Relaxed point defects in IrRu15Si16 (Fm-3m)

Each is one defect in a periodic cell, named by the atoms that it adds and removes. Nearby atoms may have rearranged, and its site needn't be the most stable one. Unless it was free, the lattice is the bulk crystal's, which may come from another functional.

Ru in place of one Ir atom (IrRu31Si32), relaxed in r2SCAN:
64
Lattice="5.8267 -5.8267 -5.8267 5.8267 5.8267 -5.8267 5.8267 5.8267 5.8267" pbc="T T T"
Ru 8.743 0 -8.743
Si 7.283 -1.455 -7.283
Si 7.283 1.455 -7.283
Si 10.197 1.456 -7.282
Ru 5.827 -2.926 -5.827
Ru 5.827 0 -5.827
Ru 8.74 0 -5.827
Ru 5.827 2.926 -5.827
Ru 8.737 2.916 -5.827
Ru 11.653 2.913 -5.827
Si 4.352 -4.352 -4.352
Si 4.37 -1.455 -4.37
Si 7.283 -1.455 -4.37
Si 4.37 1.455 -4.37
Si 7.283 1.455 -4.37
Si 10.197 1.456 -4.372
Si 4.352 4.352 -4.352
Si 7.302 4.352 -4.352
Si 10.198 4.37 -4.37
Si 13.109 4.37 -4.37
Ru 2.913 -2.913 -2.913
Ru 5.827 -2.916 -2.916
Ru 2.91 0 -2.91
Ru 5.827 0 -2.913
Ru 8.743 0 -2.91
Ru 2.913 2.913 -2.913
Ru 5.827 2.916 -2.916
Ru 8.74 2.913 -2.913
Ru 11.653 2.91 -2.91
Ru 5.827 5.827 -2.926
Ru 8.737 5.827 -2.916
Ru 11.653 5.827 -2.913
Si 1.475 -1.475 -1.475
Si 4.372 -1.456 -1.456
Si 7.282 -1.456 -1.456
Si 1.475 1.475 -1.475
Si 4.372 1.456 -1.456
Si 7.282 1.456 -1.456
Si 10.179 1.475 -1.475
Si 4.37 4.37 -1.455
Si 7.283 4.37 -1.455
Si 10.197 4.372 -1.456
Si 7.283 7.283 -1.455
Si 10.197 7.282 -1.456
Ir 0 0 0
Ru 2.9 0 0
Ru 5.827 0 0
Ru 8.753 0 0
Ru 2.91 2.91 0
Ru 5.827 2.913 0
Ru 8.743 2.91 0
Ru 5.827 5.827 0
Ru 8.74 5.827 0
Ru 8.743 8.743 0
Si 1.475 1.475 1.475
Si 4.372 1.456 1.456
Si 7.282 1.456 1.456
Si 4.37 4.37 1.455
Si 7.283 4.37 1.455
Si 7.283 7.283 1.455
Ru 2.913 2.913 2.913
Ru 5.827 2.916 2.916
Ru 5.827 5.827 2.926
Si 4.352 4.352 4.352

One Ir vacancy (IrRu30Si32), relaxed in r2SCAN:
63
Lattice="5.8267 -5.8267 -5.8267 5.8267 5.8267 -5.8267 5.8267 5.8267 5.8267" pbc="T T T"
Si 10.173 1.474 -10.173
Ru 8.744 -0.002 -8.744
Ru 8.739 2.913 -8.739
Ru 11.653 2.91 -8.742
Si 7.292 -1.455 -7.292
Si 10.189 -1.447 -7.282
Si 10.196 1.449 -7.29
Si 7.207 1.53 -7.207
Si 7.236 4.289 -7.236
Ru 5.827 -2.932 -5.827
Ru 5.827 -0.007 -5.827
Ru 8.74 0 -5.827
Ru 11.653 0.002 -5.827
Ru 8.733 2.916 -5.827
Ru 11.653 2.914 -5.827
Ir 5.827 5.802 -5.827
Si 4.361 -1.455 -4.361
Si 7.292 -1.455 -4.361
Si 10.189 -1.447 -4.371
Si 10.196 1.449 -4.363
Si 4.446 1.53 -4.446
Si 7.207 1.53 -4.446
Si 4.418 4.289 -4.418
Si 7.236 4.289 -4.418
Si 10.198 4.379 -4.362
Si 13.109 4.379 -4.362
Si 10.19 7.276 -4.369
Si 13.117 7.276 -4.369
Si 7.307 7.301 -4.346
Ru 2.909 -0.002 -2.909
Ru 5.827 0 -2.913
Ru 8.744 -0.002 -2.909
Ru 2.914 2.913 -2.914
Ru 5.827 2.916 -2.921
Ru 8.739 2.913 -2.914
Ru 11.653 2.91 -2.911
Ru 5.827 5.827 -2.924
Ru 8.736 5.825 -2.918
Ru 11.653 5.827 -2.914
Ru 8.741 8.74 -2.913
Ru 11.653 8.743 -2.906
Si 4.371 -1.447 -1.465
Si 7.282 -1.447 -1.465
Si 4.363 1.449 -1.458
Si 7.29 1.449 -1.458
Si 1.481 1.474 -1.481
Si 10.173 1.474 -1.481
Si 7.291 4.379 -1.455
Si 10.188 4.372 -1.466
Si 7.284 7.276 -1.463
Si 10.273 7.356 -1.381
Si 10.245 10.115 -1.409
Ru 2.903 0 0
Ru 5.827 0.002 0
Ru 8.751 0 0
Ru 2.911 2.91 0
Ru 5.827 2.914 0
Ru 8.742 2.91 0
Ru 8.74 5.827 0
Ru 8.747 8.743 0
Si 7.291 4.379 1.455
Si 7.284 7.276 1.463
Ru 5.827 5.827 2.924
